Relaxed surfaces of CrCoAl2 (P4/mmm)

Miller indices refer to the conventional cell with roughly a = 2.9 Å, c = 6.0 Å. A slab's termination, or an adsorbate's site, needn't be the most stable one. Unless it was free, the lattice is the bulk crystal's, which may come from another functional.

A (102) slab (40 Al, 20 Co and 20 Cr atoms, net moment 16.7 μB), relaxed in r2SCAN:
80
Lattice="8.9192 0 0 -3.8447 11.0628 0 0 0 22.9385" pbc="T T F"
Al 8.353 1.318 6.976
Al 7.375 4.133 6.976
Al 6.431 6.85 6.976
Al 5.452 9.664 6.976
Cr 1.105 3.477 7.235
Cr -0.817 9.008 7.235
Al 4.706 0.08 7.335
Cr 2.066 0.711 7.27
Co 6.113 2.117 7.312
Al 3.746 2.842 7.335
Co 5.077 4.857 7.279
Al 2.784 5.612 7.335
Cr 0.143 6.242 7.27
Co 4.19 7.648 7.312
Al 1.824 8.374 7.335
Co 3.155 10.388 7.279
Al 6.58 0.712 9.216
Al 5.608 3.509 9.216
Al 4.658 6.244 9.216
Al 3.686 9.04 9.216
Cr 0.282 0.09 9.296
Cr -0.68 2.856 9.261
Cr -1.64 5.622 9.296
Cr -2.603 8.387 9.261
Co 4.245 1.468 9.399
Co 3.286 4.234 9.402
Co 2.322 6.999 9.399
Co 1.363 9.766 9.402
Al 1.921 2.209 9.473
Al 0.959 4.976 9.473
Al -0.001 7.741 9.473
Al -0.963 10.508 9.473
Al 4.673 0.065 11.368
Al 3.711 2.834 11.368
Co 1.351 3.562 11.44
Al 2.751 5.597 11.368
Al 1.788 8.365 11.368
Co -0.571 9.093 11.44
Co 2.325 0.801 11.463
Al -0.034 1.529 11.535
Cr 6.298 2.181 11.451
Al -0.997 4.297 11.534
Cr 5.337 4.947 11.451
Co 0.403 6.332 11.463
Al -1.957 7.06 11.535
Cr 4.375 7.713 11.451
Al -2.919 9.829 11.534
Cr 3.414 10.478 11.451
Al 1.755 2.153 13.43
Al 0.795 4.918 13.43
Al -0.167 7.685 13.43
Al -1.128 10.449 13.43
Co 0.391 0.128 13.5
Co -0.568 2.895 13.503
Co -1.532 5.66 13.5
Co -2.491 8.426 13.503
Cr 4.357 1.507 13.642
Cr 3.394 4.272 13.607
Cr 2.434 7.038 13.642
Cr 1.472 9.804 13.607
Al 6.987 0.854 13.687
Al 6.015 3.65 13.687
Al 5.065 6.385 13.687
Al 4.093 9.182 13.687
Al -0.07 1.521 15.568
Co 6.483 2.246 15.591
Cr 1.611 3.652 15.633
Al -1.03 4.283 15.568
Co 5.596 5.037 15.623
Al -1.992 7.052 15.568
Co 4.56 7.777 15.591
Cr -0.312 9.184 15.633
Al -2.952 9.814 15.568
Co 3.674 10.569 15.623
Cr 2.571 0.886 15.667
Cr 0.649 6.417 15.667
Al 5.221 0.23 15.927
Al 4.243 3.045 15.927
Al 3.299 5.761 15.927
Al 2.32 8.576 15.927

A (110) slab (20 Al, 10 Co and 10 Cr atoms, net moment 8.4 μB), relaxed in r2SCAN:
40
Lattice="4.1408 0 0 0 12.1141 0 0 0 22.5615" pbc="T T F"
Al 0 1.73 7.109
Al 0 4.364 7.11
Cr 2.07 6.057 7.123
Al 0 7.75 7.11
Al 0 10.384 7.109
Cr 2.07 0 7.154
Co 2.07 3.035 7.161
Co 2.07 9.08 7.161
Cr 0 0 9.149
Al 2.07 1.708 9.205
Al 2.07 4.363 9.207
Cr 0 6.057 9.193
Al 2.07 7.751 9.207
Al 2.07 10.406 9.205
Co 0 3.034 9.252
Co 0 9.08 9.252
Cr 2.07 0 11.281
Al 0 1.674 11.281
Co 2.07 3.03 11.281
Al 0 4.369 11.281
Cr 2.07 6.057 11.281
Al 0 7.745 11.281
Co 2.07 9.084 11.281
Al 0 10.44 11.281
Co 0 3.034 13.309
Co 0 9.08 13.309
Cr 0 0 13.413
Al 2.07 1.708 13.357
Al 2.07 4.363 13.355
Cr 0 6.057 13.368
Al 2.07 7.751 13.355
Al 2.07 10.406 13.357
Cr 2.07 0 15.408
Co 2.07 3.035 15.4
Cr 2.07 6.057 15.438
Co 2.07 9.08 15.4
Al 0 1.73 15.453
Al 0 4.364 15.451
Al 0 7.75 15.451
Al 0 10.384 15.453

A (101) slab (32 Al, 16 Co and 16 Cr atoms, net moment 6 μB), relaxed in r2SCAN:
64
Lattice="5.8559 0 0 0 13.4552 0 0 0 24.8245" pbc="T T F"
Cr 0 13.315 7.28
Cr 2.928 13.298 7.294
Al 1.456 11.015 7.553
Al 4.4 11.015 7.553
Al 1.48 4.563 7.895
Al 4.376 4.563 7.895
Co 2.928 9.431 8.549
Co 0 2.821 8.572
Co 2.928 2.819 8.575
Co 0 9.417 8.571
Al 1.47 7.536 8.981
Al 4.386 7.536 8.981
Al 1.46 0.994 9.218
Al 4.396 0.994 9.218
Cr 0 12.193 9.643
Cr 2.928 12.18 9.639
Cr 0 5.487 9.856
Cr 2.928 5.477 9.865
Al 1.474 9.966 10.346
Al 4.382 9.966 10.346
Al 1.457 3.342 10.434
Al 4.399 3.342 10.434
Co 2.928 1.486 11.143
Co 0 8.097 11.067
Co 2.928 8.104 11.051
Co 0 1.485 11.151
Al 1.466 13.075 11.762
Al 4.39 13.075 11.762
Al 1.465 6.319 11.893
Al 4.391 6.319 11.893
Cr 0 10.913 12.321
Cr 2.928 10.915 12.342
Cr 0 4.172 12.503
Cr 2.928 4.17 12.482
Al 1.465 8.766 12.931
Al 4.391 8.766 12.931
Al 1.466 2.01 13.063
Al 4.39 2.01 13.063
Co 0 0.146 13.673
Co 2.928 0.145 13.682
Co 0 6.988 13.757
Co 2.928 6.982 13.774
Al 1.457 11.744 14.39
Al 4.399 11.744 14.39
Al 1.474 5.12 14.479
Al 4.382 5.12 14.479
Cr 0 9.599 14.968
Cr 2.928 9.608 14.959
Cr 0 2.892 15.181
Cr 2.928 2.906 15.186
Al 1.46 0.636 15.606
Al 4.396 0.636 15.606
Al 1.47 7.55 15.843
Al 4.386 7.55 15.843
Co 2.928 12.266 16.25
Co 0 5.669 16.254
Co 2.928 5.654 16.276
Co 0 12.265 16.252
Al 1.48 10.523 16.93
Al 4.376 10.523 16.93
Al 1.456 4.07 17.272
Al 4.4 4.07 17.272
Cr 0 1.771 17.545
Cr 2.928 1.788 17.53

A (103) slab (28 Al, 14 Co and 14 Cr atoms, net moment 10.6 μB), relaxed in r2SCAN with the first 20 atoms held:
56
Lattice="5.8559 0 0 0 10.6698 0 0 0 25.3584" pbc="T T F"
Al 1.464 8.011 11.021
Al 4.392 8.011 11.021
Co 0 9.982 11.3
Co 2.928 9.975 11.29
Al 1.464 1.276 11.57
Al 4.392 1.276 11.57
Cr 0 3.438 12.126
Cr 2.928 3.438 12.126
Al 1.464 5.601 12.683
Al 4.392 5.601 12.683
Co 0 7.565 12.953
Co 2.928 7.572 12.963
Al 1.464 9.536 13.232
Al 4.392 9.536 13.232
Cr 0 1.028 13.789
Cr 2.928 1.028 13.789
Al 1.464 3.19 14.345
Al 4.392 3.19 14.345
Co 0 5.161 14.625
Co 2.928 5.154 14.615
Cr 0 10.503 7.159
Cr 2.928 10.513 7.171
Al 1.472 2.079 7.646
Al 4.384 2.079 7.646
Co 2.928 3.994 7.968
Co 0 4.053 8.013
Al 1.481 5.953 8.132
Al 4.375 5.953 8.132
Cr 0 8.2 8.697
Cr 2.928 8.212 8.699
Al 1.467 10.402 9.383
Al 4.389 10.402 9.383
Co 0 1.686 9.653
Co 2.928 1.703 9.682
Al 1.48 3.65 9.883
Al 4.376 3.65 9.883
Cr 0 5.832 10.443
Cr 2.928 5.856 10.447
Al 1.468 7.107 14.891
Al 4.388 7.107 14.891
Cr 0 9.28 15.482
Cr 2.928 9.277 15.509
Al 1.449 0.817 15.976
Al 4.406 0.817 15.976
Co 0 2.815 16.298
Co 2.928 2.812 16.269
Al 1.467 4.761 16.614
Al 4.389 4.761 16.614
Cr 0 7.006 17.123
Cr 2.928 7 17.162
Co 2.928 0.425 17.824
Al 1.453 9.207 17.845
Al 4.403 9.207 17.845
Co 0 0.462 17.871
Al 1.484 2.296 18.169
Al 4.372 2.296 18.169
